Relaxed structures from a DFT study of F on C's site next to N on C's site in SiC (P63mc)

They can include metastable forms and reference structures, such as a clean host or a free molecule. Learned potentials proposed many of the starting structures, and made any amorphous part.

A periodic cell (C198FNSi200, charge +2), relaxed in DD-r2SCAN (15.1% exact exchange):
400
Lattice="15.3472 0 0 -7.6736 13.2911 0 0 0 20.0951" pbc="T T T"
Si 4.602 2.661 -0.002
Si 7.671 2.66 -0.001
Si -3.071 5.32 0
Si 0 5.318 -0.001
Si 3.069 5.317 -0.001
Si 6.136 5.318 0
Si 9.206 5.318 -0.002
Si -1.535 7.975 0
Si 1.534 7.974 -0.001
Si -0.003 10.633 -0.001
C 3.075 0.01 1.863
C 6.134 0.001 1.884
C 9.201 0.003 1.883
C 12.268 0.007 1.877
C 15.329 0.017 1.859
C 1.534 2.661 1.883
C 4.602 2.661 1.887
C 7.67 2.661 1.885
C 10.737 2.664 1.883
C 13.804 2.667 1.879
C -3.074 5.324 1.887
C -0.001 5.318 1.885
C 3.07 5.317 1.886
C 6.137 5.32 1.889
C 9.205 5.322 1.887
C -4.609 7.981 1.891
C -1.537 7.976 1.888
C 1.534 7.975 1.885
C 4.604 7.975 1.885
C 7.67 7.968 1.868
C -3.077 10.634 1.889
C -0.007 10.634 1.885
C 3.059 10.636 1.879
C 6.118 10.641 1.862
C 9.195 10.642 1.884
Si -6.147 12.449 2.445
Si -0.009 1.788 2.497
Si 3.069 1.776 2.51
Si 6.136 1.774 2.512
Si 9.204 1.775 2.51
Si 12.271 1.779 2.506
Si -1.538 4.438 2.508
Si 1.535 4.433 2.511
Si 4.604 4.432 2.514
Si 7.671 4.432 2.512
Si 10.74 4.435 2.511
Si -3.071 7.093 2.516
Si 0.001 7.089 2.511
Si 3.069 7.088 2.511
Si 6.138 7.09 2.514
Si 9.204 7.091 2.509
Si -4.607 9.749 2.493
Si -1.537 9.746 2.513
Si 1.527 9.747 2.508
Si 4.587 9.748 2.498
Si 7.635 9.735 2.45
Si -3.073 12.409 2.506
Si -0.005 12.406 2.51
Si 3.06 12.409 2.506
Si 6.126 12.414 2.489
C 7.623 9.743 4.337
C -6.16 12.459 4.326
C -0.011 1.792 4.392
C 3.067 1.76 4.411
C 6.136 1.77 4.405
C 9.204 1.775 4.403
C 12.271 1.78 4.4
C -1.538 4.442 4.401
C 1.539 4.428 4.405
C 4.609 4.43 4.409
C 7.675 4.434 4.406
C 10.741 4.438 4.404
C -3.077 7.104 4.414
C 0.003 7.088 4.404
C 3.075 7.088 4.405
C 6.154 7.102 4.419
C 9.209 7.098 4.409
C -1.548 9.745 4.407
C 1.524 9.745 4.4
C 4.584 9.748 4.392
C -4.643 9.77 4.439
C -3.077 12.401 4.403
C -0.007 12.403 4.403
C 3.059 12.408 4.399
C 6.124 12.415 4.388
Si 9.132 10.685 4.686
Si 6.136 -0.001 5.022
Si 9.199 0.003 5.021
Si 12.259 0.011 5.015
Si 15.316 0.034 4.988
Si 1.535 2.657 5.021
Si 4.604 2.653 5.024
Si 7.671 2.659 5.022
Si 10.735 2.664 5.021
Si 13.801 2.674 5.016
Si -3.072 5.322 5.024
Si 0.004 5.315 5.022
Si 3.074 5.315 5.024
Si 6.145 5.321 5.026
Si 9.208 5.317 5.023
Si -1.528 7.972 5.026
Si 1.539 7.973 5.022
Si 4.607 7.978 5.023
Si 7.693 7.994 5.028
Si 10.733 7.973 5.04
Si -3.069 10.641 5.031
Si -0.006 10.632 5.022
Si 3.051 10.636 5.015
Si 6.096 10.645 4.987
Si -4.611 13.273 5.018
F 8.639 11.001 6.38
C 9.197 0 6.908
C 12.258 0.011 6.904
C 15.303 0.049 6.892
C 1.54 2.637 6.908
C 4.596 2.634 6.911
C -1.543 2.676 6.903
C 7.67 2.658 6.908
C 10.736 2.665 6.908
C -3.06 5.313 6.911
C 0.014 5.305 6.908
C 3.081 5.311 6.91
C 6.158 5.335 6.913
C 9.216 5.325 6.911
C -4.557 7.948 6.938
C -1.503 7.955 6.912
C 1.552 7.968 6.909
C 4.628 7.982 6.911
C 7.756 8.073 6.943
C -3.026 10.594 6.916
C 0.007 10.624 6.908
C 3.051 10.631 6.903
C 6.079 10.644 6.89
C -4.655 13.175 6.918
C -1.543 13.276 6.91
Si 4.588 0.844 7.54
Si 1.528 0.866 7.542
Si 7.665 0.886 7.538
Si 10.725 0.895 7.536
Si 13.773 0.927 7.535
Si 0.006 3.537 7.537
Si 3.072 3.535 7.537
Si 6.142 3.541 7.538
Si 9.203 3.546 7.537
Si 12.272 3.548 7.537
Si -1.517 6.187 7.539
Si 1.547 6.196 7.537
Si 4.614 6.204 7.537
Si 7.704 6.233 7.538
Si 10.759 6.18 7.542
Si -3.016 8.829 7.544
Si 0.022 8.853 7.539
Si 3.079 8.86 7.537
Si 6.154 8.878 7.54
Si -1.511 11.511 7.546
Si 1.527 11.52 7.537
Si 4.55 11.532 7.534
Si 7.449 11.649 7.53
Si 9.369 8.904 7.634
Si -4.528 11.384 7.643
C 1.542 0.873 9.427
C 4.602 0.871 9.427
C 7.672 0.884 9.427
C 10.742 0.886 9.425
C 13.814 0.879 9.423
C 0.005 3.536 9.426
C 3.074 3.539 9.426
C 6.144 3.546 9.426
C 9.209 3.545 9.427
C 12.278 3.542 9.427
C -1.527 6.195 9.43
C 1.543 6.198 9.427
C 4.614 6.203 9.426
C 7.697 6.22 9.427
C 10.742 6.207 9.434
C -3.073 8.854 9.437
C 0.007 8.856 9.429
C 3.084 8.86 9.426
C 6.173 8.863 9.427
C -1.525 11.51 9.434
C 1.54 11.517 9.427
C 4.608 11.518 9.423
C 7.702 11.485 9.37
N 9.24 8.829 9.5
C -4.578 11.492 9.493
Si 0.01 0.008 10.047
Si 4.607 2.654 10.048
Si 3.076 5.312 10.049
Si 6.143 5.316 10.05
Si 6.132 10.625 10.05
Si 3.078 0.001 10.072
Si 12.273 0.002 10.052
Si -1.531 2.658 10.052
Si 1.54 2.656 10.05
Si 7.675 2.655 10.052
Si 10.743 2.656 10.052
Si -3.057 5.309 10.057
Si 0.01 5.31 10.051
Si 9.215 5.306 10.06
Si -4.557 7.94 10.09
Si -1.518 7.961 10.059
Si 1.545 7.968 10.052
Si 4.611 7.968 10.052
Si 7.665 7.953 10.076
Si -6.117 10.634 10.063
Si -3.032 10.619 10.088
Si 0.012 10.627 10.057
Si 3.07 10.63 10.053
Si -1.53 13.286 10.055
Si 1.534 13.29 10.051
C -1.532 2.654 11.931
C 1.539 2.653 11.93
C 4.608 2.653 11.93
C 7.676 2.655 11.932
C 10.745 2.656 11.932
C -3.065 5.313 11.935
C 0.006 5.312 11.932
C 3.076 5.313 11.93
C 6.147 5.316 11.929
C 9.213 5.313 11.936
C -4.602 7.973 11.939
C -1.527 7.97 11.937
C 1.542 7.971 11.932
C 4.613 7.974 11.93
C 7.689 7.977 11.93
C 0.006 10.628 11.937
C 3.074 10.631 11.931
C 6.147 10.634 11.923
C 9.206 10.617 11.92
C -4.601 13.287 11.942
C -1.532 13.287 11.935
C 1.536 13.289 11.932
C 4.605 13.289 11.93
C 7.676 13.279 11.921
C -3.057 10.624 11.953
Si 0.004 1.771 12.559
Si 3.074 1.773 12.567
Si 6.143 1.769 12.565
Si 9.21 1.769 12.564
Si 12.279 1.771 12.563
Si -1.527 4.426 12.565
Si 1.54 4.427 12.563
Si 4.608 4.427 12.561
Si 7.677 4.424 12.566
Si 10.748 4.424 12.567
Si -3.055 7.08 12.572
Si 0.01 7.082 12.566
Si 3.074 7.084 12.563
Si 6.14 7.083 12.564
Si 9.214 7.077 12.575
Si -4.593 9.745 12.574
Si -1.52 9.739 12.577
Si 1.54 9.743 12.566
Si 4.605 9.745 12.561
Si 7.67 9.746 12.57
Si -6.136 12.404 12.563
Si -3.061 12.404 12.573
Si 0.005 12.402 12.566
Si 3.069 12.404 12.563
Si 6.137 12.406 12.561
C 0.002 1.768 14.445
C 12.279 1.771 14.449
C 1.538 4.428 14.449
C 4.608 4.429 14.448
C 3.073 7.087 14.449
C 6.144 7.088 14.448
C 4.607 9.746 14.446
C 7.675 9.745 14.449
C -6.138 12.4 14.446
C 3.07 12.404 14.449
C 6.14 12.404 14.446
C 3.072 1.771 14.452
C 6.141 1.77 14.451
C 9.21 1.771 14.451
C -1.532 4.429 14.451
C 7.676 4.429 14.452
C 10.746 4.429 14.452
C -3.067 7.088 14.454
C 0.004 7.086 14.452
C 9.211 7.087 14.454
C -4.604 9.745 14.453
C -1.53 9.743 14.459
C 1.538 9.744 14.452
C -3.067 12.403 14.455
C 0.002 12.402 14.452
Si 0 -0.001 15.069
Si 3.072 -0.001 15.072
Si 6.143 -0.001 15.075
Si 9.209 -0.001 15.073
Si 12.277 0 15.07
Si -1.534 2.657 15.071
Si 1.537 2.657 15.071
Si 4.607 2.658 15.073
Si 7.675 2.656 15.074
Si 10.744 2.656 15.074
Si -3.067 5.313 15.076
Si 0.003 5.314 15.074
Si 3.072 5.315 15.072
Si 6.141 5.314 15.072
Si 9.211 5.312 15.076
Si -4.601 7.972 15.077
Si -1.529 7.972 15.078
Si 1.538 7.973 15.074
Si 4.606 7.974 15.071
Si 7.675 7.973 15.075
Si -6.138 10.631 15.075
Si -3.065 10.631 15.077
Si 0.004 10.632 15.077
Si 3.07 10.632 15.072
Si 6.138 10.633 15.072
C -0.001 0.001 16.951
C 3.069 0 16.953
C 6.14 -0.001 16.956
C 9.207 0 16.955
C 12.276 0.001 16.951
C -1.535 2.66 16.952
C 1.534 2.659 16.953
C 4.605 2.659 16.954
C 7.673 2.659 16.957
C 10.742 2.659 16.955
C -3.069 5.318 16.957
C 0.001 5.316 16.956
C 3.07 5.316 16.955
C 6.139 5.317 16.954
C 9.209 5.317 16.956
C -4.604 7.975 16.957
C -1.534 7.973 16.959
C 1.535 7.974 16.956
C 4.604 7.974 16.952
C 7.674 7.975 16.955
C -6.14 10.633 16.954
C -3.07 10.632 16.957
C 0 10.632 16.959
C 3.068 10.632 16.953
C 6.137 10.634 16.952
Si 1.534 0.888 17.578
Si 4.606 0.888 17.58
Si 7.673 0.887 17.585
Si 10.741 0.887 17.582
Si 13.809 0.889 17.576
Si 0 3.545 17.582
Si 3.07 3.545 17.582
Si 6.138 3.545 17.584
Si 9.208 3.544 17.585
Si 12.277 3.545 17.583
Si -1.534 6.202 17.586
Si 1.536 6.202 17.584
Si 4.604 6.202 17.583
Si 7.673 6.2 17.581
Si 10.743 6.202 17.585
Si -3.068 8.86 17.586
Si 0.001 8.86 17.586
Si 3.069 8.861 17.583
Si 6.137 8.861 17.579
Si 9.208 8.861 17.581
Si -4.604 11.519 17.58
Si -1.535 11.519 17.585
Si 1.534 11.52 17.584
Si 4.6 11.521 17.577
Si 7.671 11.521 17.577
C 1.532 0.889 19.467
C 4.606 0.89 19.468
C 7.67 0.888 19.475
C 10.737 0.89 19.472
C 13.804 0.892 19.464
C -0.002 3.546 19.473
C 3.068 3.546 19.473
C 6.137 3.547 19.476
C 9.205 3.547 19.475
C 12.274 3.549 19.473
C -1.536 6.204 19.476
C 1.534 6.203 19.475
C 4.603 6.203 19.474
C 7.671 6.201 19.47
C 10.741 6.206 19.477
C -3.071 8.862 19.477
C -0.001 8.861 19.477
C 3.068 8.862 19.474
C 6.136 8.862 19.468
C 9.206 8.863 19.473
C -4.607 11.521 19.472
C -1.539 11.52 19.477
C 1.53 11.521 19.473
C 4.596 11.524 19.465
C 7.668 11.523 19.468
Si 3.072 0.008 20.077
Si 6.137 0.002 20.092
Si 9.204 0.002 20.092
Si 12.27 0.005 20.085
Si 15.337 0.01 20.072
Si 1.534 2.661 20.09
Si 10.739 2.662 20.092
Si 13.808 2.664 20.088
Si -4.606 7.977 20.091
Si 4.602 7.974 20.091
Si 7.669 7.97 20.079
Si -3.072 10.634 20.091
Si 3.063 10.635 20.088
Si 6.127 10.638 20.074
Si 9.204 10.636 20.078

A periodic cell (C198FNSi200), relaxed in DD-r2SCAN (15.1% exact exchange):
400
Lattice="15.3472 0 0 -7.6736 13.2911 0 0 0 20.0951" pbc="T T T"
Si 3.067 0.007 0
Si 6.137 0.005 0.001
Si -1.534 2.658 -0.001
Si 1.534 2.664 0
Si 4.601 2.663 -0.002
Si 10.746 2.656 -0.001
Si 0.004 5.321 0
Si -1.52 7.978 0.001
Si 1.556 7.975 0.012
Si 0 10.636 0.003
Si 3.085 10.614 0.013
Si 1.539 13.283 0.003
Si 4.603 13.286 -0.001
C 7.783 7.989 1.75
C 6.137 5.318 1.84
Si 6.16 7.146 1.782
C 3.058 0.013 1.885
C 6.123 0.02 1.885
C 9.192 0.014 1.888
C 1.535 2.681 1.884
C 4.596 2.694 1.886
C 7.666 2.677 1.885
C 10.741 2.658 1.884
C 13.809 2.659 1.883
C -3.07 5.318 1.883
C -0.004 5.328 1.884
C 9.21 5.314 1.876
C 3.092 5.408 1.878
C -4.595 7.977 1.877
C -1.551 7.983 1.886
C 1.463 8.007 1.889
C -3.087 10.643 1.882
C 6.068 10.562 1.875
C 9.19 10.633 1.876
C -0.033 10.655 1.887
C 3.018 10.659 1.894
C 4.591 13.286 1.885
C 7.656 13.279 1.882
Si -0.006 1.774 2.511
Si 3.066 1.79 2.512
Si 6.128 1.794 2.513
Si 9.199 1.785 2.514
Si 12.275 1.769 2.512
Si -1.535 4.432 2.512
Si 10.743 4.429 2.51
Si 1.545 4.473 2.511
Si 4.599 4.483 2.512
Si 7.669 4.455 2.516
Si -3.074 7.092 2.51
Si -0.025 7.098 2.518
Si 9.218 7.085 2.488
Si 3.032 7.25 2.531
Si -4.618 9.748 2.507
Si 7.653 9.719 2.486
Si -1.556 9.755 2.513
Si 1.487 9.772 2.518
Si -6.151 12.403 2.508
Si -3.082 12.416 2.512
Si -0.019 12.423 2.515
Si 3.05 12.418 2.522
Si 6.11 12.372 2.505
Si 4.466 9.707 2.584
F 5.592 8.138 2.935
C -0.004 1.772 4.401
C 3.066 1.782 4.402
C 6.13 1.783 4.404
C 9.197 1.784 4.405
C 12.273 1.771 4.403
C -1.537 4.433 4.403
C 1.537 4.443 4.401
C 10.737 4.432 4.401
C 4.617 4.467 4.409
C 7.653 4.458 4.41
C -3.083 7.09 4.402
C -0.001 7.095 4.409
C 3.097 7.105 4.43
C 9.17 7.086 4.392
C -4.621 9.744 4.398
C 7.634 9.696 4.392
C -1.55 9.751 4.404
C 1.516 9.756 4.411
C -6.154 12.393 4.399
C -3.081 12.409 4.402
C -0.013 12.413 4.406
C 3.055 12.409 4.412
C 6.127 12.392 4.398
C 4.563 9.74 4.467
N 6.152 7.04 4.816
Si 3.057 0.001 5.02
Si 6.126 0.008 5.025
Si 9.195 0.008 5.028
Si 1.53 2.665 5.02
Si 4.602 2.675 5.026
Si 7.66 2.671 5.029
Si 10.738 2.66 5.024
Si 13.808 2.659 5.023
Si -0.002 5.323 5.025
Si 3.068 5.329 5.028
Si 9.202 5.318 5.024
Si 12.273 5.318 5.023
Si -1.544 7.979 5.026
Si 1.537 7.986 5.038
Si 10.722 7.975 5.021
Si -3.086 10.635 5.023
Si -0.017 10.639 5.029
Si 6.118 10.623 5.028
Si 9.182 10.611 5.018
Si 4.596 13.288 5.025
Si 7.662 13.286 5.018
Si 6.138 5.331 5.099
Si 7.64 7.937 5.081
Si 4.632 7.95 5.117
Si 3.043 10.639 5.058
C 3.06 0 6.904
C 6.13 0.003 6.909
C 9.2 0.002 6.912
C 1.529 2.661 6.905
C 4.598 2.659 6.912
C 7.667 2.658 6.913
C 10.739 2.658 6.908
C 13.808 2.659 6.907
C -0.003 5.319 6.909
C 3.067 5.319 6.916
C 9.203 5.317 6.91
C 12.274 5.317 6.907
C -1.541 7.977 6.909
C 1.528 7.98 6.92
C 10.736 7.975 6.907
C -3.08 10.634 6.907
C -0.011 10.637 6.913
C 3.052 10.638 6.934
C 6.132 10.628 6.915
C 9.197 10.629 6.905
C 4.598 13.289 6.909
C 7.665 13.289 6.904
C 6.134 5.285 6.968
C 4.59 7.977 6.973
C 7.686 7.98 6.953
Si 1.527 0.887 7.532
Si 4.594 0.886 7.535
Si 7.667 0.886 7.539
Si 10.737 0.886 7.538
Si 13.807 0.886 7.535
Si -0.005 3.546 7.536
Si 3.064 3.545 7.539
Si 9.204 3.543 7.539
Si 12.274 3.545 7.536
Si -1.539 6.204 7.536
Si 1.531 6.205 7.542
Si 10.739 6.203 7.537
Si -3.076 8.861 7.535
Si -0.008 8.864 7.541
Si -4.615 11.519 7.532
Si -1.545 11.521 7.538
Si 1.521 11.524 7.549
Si 4.597 11.518 7.544
Si 7.666 11.518 7.537
Si 6.133 3.528 7.566
Si 4.601 6.193 7.57
Si 7.671 6.197 7.562
Si 3.056 8.866 7.566
Si 6.14 8.861 7.566
Si 9.211 8.864 7.555
C 1.53 0.886 9.422
C 4.599 0.885 9.426
C 7.67 0.884 9.429
C 10.739 0.885 9.428
C 13.809 0.886 9.426
C -0.003 3.545 9.426
C 3.067 3.543 9.43
C 6.136 3.532 9.448
C 9.205 3.542 9.429
C 12.275 3.544 9.426
C -1.537 6.203 9.426
C 1.532 6.204 9.432
C 7.674 6.199 9.444
C 10.742 6.203 9.427
C -3.071 8.861 9.426
C -0.004 8.862 9.431
C 3.062 8.863 9.448
C 6.139 8.862 9.447
C 9.212 8.863 9.44
C -4.609 11.519 9.423
C -1.54 11.519 9.428
C 1.527 11.521 9.436
C 4.601 11.518 9.433
C 7.671 11.519 9.427
C 4.601 6.198 9.45
Si 3.065 0 10.044
Si 6.135 -0.001 10.048
Si 12.274 0 10.049
Si 15.344 0.001 10.045
Si 1.531 2.657 10.046
Si 10.741 2.657 10.047
Si 13.81 2.658 10.046
Si -3.071 5.316 10.046
Si -0.003 5.317 10.048
Si -1.537 7.975 10.048
Si -3.073 10.633 10.046
Si 9.205 0 10.052
Si 4.599 2.653 10.054
Si 7.673 2.653 10.055
Si 3.065 5.314 10.056
Si 6.138 5.31 10.058
Si 9.21 5.314 10.052
Si -4.602 7.975 10.051
Si 1.529 7.975 10.056
Si 4.601 7.975 10.059
Si 7.676 7.975 10.056
Si -6.14 10.635 10.05
Si -0.005 10.634 10.052
Si 3.064 10.636 10.057
Si 6.137 10.635 10.054
C 0 0.001 11.928
C 3.069 0 11.929
C 6.138 -0.001 11.932
C 9.209 -0.001 11.936
C 12.276 0 11.932
C -1.535 2.658 11.93
C 1.533 2.657 11.929
C 4.602 2.655 11.935
C 7.677 2.654 11.936
C 10.744 2.656 11.931
C -3.068 5.315 11.93
C -0.001 5.317 11.932
C 3.067 5.314 11.936
C 6.141 5.312 11.937
C 9.213 5.313 11.932
C -4.599 7.973 11.932
C -1.533 7.974 11.932
C 1.533 7.974 11.937
C 4.604 7.974 11.938
C 7.677 7.974 11.935
C -6.138 10.635 11.931
C -3.069 10.633 11.93
C -0.001 10.633 11.936
C 3.068 10.634 11.938
C 6.139 10.635 11.934
Si 0 1.772 12.558
Si 3.067 1.771 12.559
Si 6.139 1.77 12.561
Si 9.212 1.769 12.563
Si 12.279 1.771 12.56
Si -1.534 4.429 12.559
Si 1.532 4.428 12.558
Si 4.603 4.427 12.559
Si 7.678 4.426 12.558
Si 10.747 4.428 12.559
Si -3.065 7.087 12.558
Si 0.001 7.088 12.564
Si 3.068 7.088 12.561
Si 6.141 7.087 12.558
Si 9.214 7.086 12.556
Si -4.602 9.747 12.557
Si -1.535 9.746 12.561
Si 1.535 9.746 12.565
Si 4.604 9.748 12.561
Si 7.676 9.748 12.557
Si -6.139 12.407 12.557
Si -3.07 12.405 12.559
Si 0 12.405 12.563
Si 3.07 12.404 12.565
Si 6.139 12.408 12.557
C 0.001 1.772 14.448
C 3.069 1.772 14.448
C 6.141 1.771 14.45
C 12.281 1.771 14.45
C -1.531 4.429 14.449
C 1.532 4.427 14.444
C 4.605 4.428 14.444
C 7.683 4.425 14.443
C 10.751 4.427 14.447
C -3.059 7.086 14.446
C 3.072 7.087 14.447
C 6.146 7.086 14.443
C 9.219 7.085 14.44
C -4.6 9.747 14.445
C 4.607 9.747 14.447
C 7.678 9.749 14.442
C -6.137 12.409 14.445
C -3.068 12.406 14.449
C 6.142 12.411 14.443
C 9.215 1.767 14.451
C 0.007 7.089 14.455
C -1.532 9.747 14.451
C 1.538 9.746 14.456
C 0.002 12.404 14.453
C 3.073 12.4 14.457
Si 0.002 0.002 15.069
Si 3.071 0.001 15.069
Si 6.141 0 15.072
Si 12.281 -0.001 15.071
Si -1.532 2.658 15.071
Si 1.535 2.658 15.07
Si 4.604 2.657 15.066
Si 7.68 2.653 15.065
Si 10.748 2.656 15.07
Si -3.063 5.315 15.069
Si 0.003 5.315 15.071
Si 3.066 5.312 15.058
Si 6.146 5.31 15.053
Si 9.217 5.313 15.061
Si -4.592 7.972 15.058
Si -1.527 7.974 15.072
Si 1.544 7.975 15.079
Si 4.609 7.973 15.06
Si 7.685 7.973 15.051
Si -6.135 10.638 15.059
Si -3.066 10.633 15.069
Si 0.003 10.632 15.074
Si 3.074 10.626 15.079
Si 6.143 10.64 15.056
Si 1.539 13.287 15.074
C 4.604 2.657 16.949
C 7.683 2.65 16.947
C 3.064 5.311 16.932
C 6.151 5.304 16.929
C 9.22 5.312 16.943
C -4.584 7.972 16.937
C 4.621 7.968 16.937
C 7.697 7.974 16.926
C -6.132 10.643 16.938
C 6.144 10.645 16.928
C 0.003 0.002 16.953
C 3.072 0.003 16.954
C 6.141 0.001 16.956
C 12.281 -0.001 16.955
C -1.531 2.658 16.955
C 1.536 2.659 16.955
C 10.749 2.655 16.954
C -3.062 5.315 16.953
C 0.005 5.317 16.955
C -1.522 7.975 16.955
C 1.553 7.977 16.969
C -3.065 10.635 16.953
C 0.005 10.633 16.958
C 3.078 10.62 16.969
C 1.54 13.284 16.959
Si 4.607 6.184 17.534
Si 7.683 6.198 17.549
Si 6.161 8.872 17.53
Si 9.238 8.871 17.542
Si 1.536 0.888 17.584
Si 4.606 0.888 17.583
Si 7.68 0.881 17.584
Si 10.747 0.883 17.584
Si 13.815 0.886 17.584
Si 0.002 3.545 17.584
Si 3.071 3.546 17.579
Si 6.146 3.531 17.561
Si 9.215 3.541 17.577
Si 12.282 3.544 17.583
Si -1.528 6.204 17.583
Si 1.54 6.202 17.583
Si 10.752 6.203 17.574
Si 3.103 8.844 17.61
Si -3.056 8.862 17.578
Si 0.013 8.862 17.588
Si -4.6 11.524 17.579
Si -1.53 11.52 17.584
Si 1.543 11.511 17.59
Si 4.609 11.517 17.581
Si 7.676 11.52 17.575
C 6.151 3.511 19.448
C 4.612 6.14 19.389
C 7.683 6.2 19.438
C 6.207 8.887 19.382
C 9.274 8.885 19.414
C 1.532 0.89 19.475
C 4.603 0.891 19.475
C 7.68 0.878 19.475
C 10.744 0.883 19.475
C 13.811 0.886 19.474
C 0 3.548 19.474
C 3.068 3.549 19.474
C 9.213 3.542 19.468
C 12.28 3.545 19.473
C -1.53 6.206 19.474
C 1.539 6.206 19.474
C 10.749 6.205 19.467
C 3.149 8.817 19.533
C -3.048 8.866 19.469
C 0.021 8.864 19.476
C -4.6 11.529 19.47
C -1.533 11.524 19.474
C 1.546 11.504 19.48
C 4.606 11.515 19.471
C 7.673 11.52 19.471
Si 6.141 5.27 20.015
Si 7.758 8.01 19.979
Si 7.683 2.65 20.093
Si -3.065 5.317 20.093
Si 3.078 5.329 20.083
Si 9.215 5.315 20.083
Si 4.775 7.874 20.066
Si -4.579 7.979 20.083
Si -6.133 10.641 20.082
Si -3.068 10.638 20.093
Si 6.135 10.619 20.079
Si 7.671 13.29 20.093
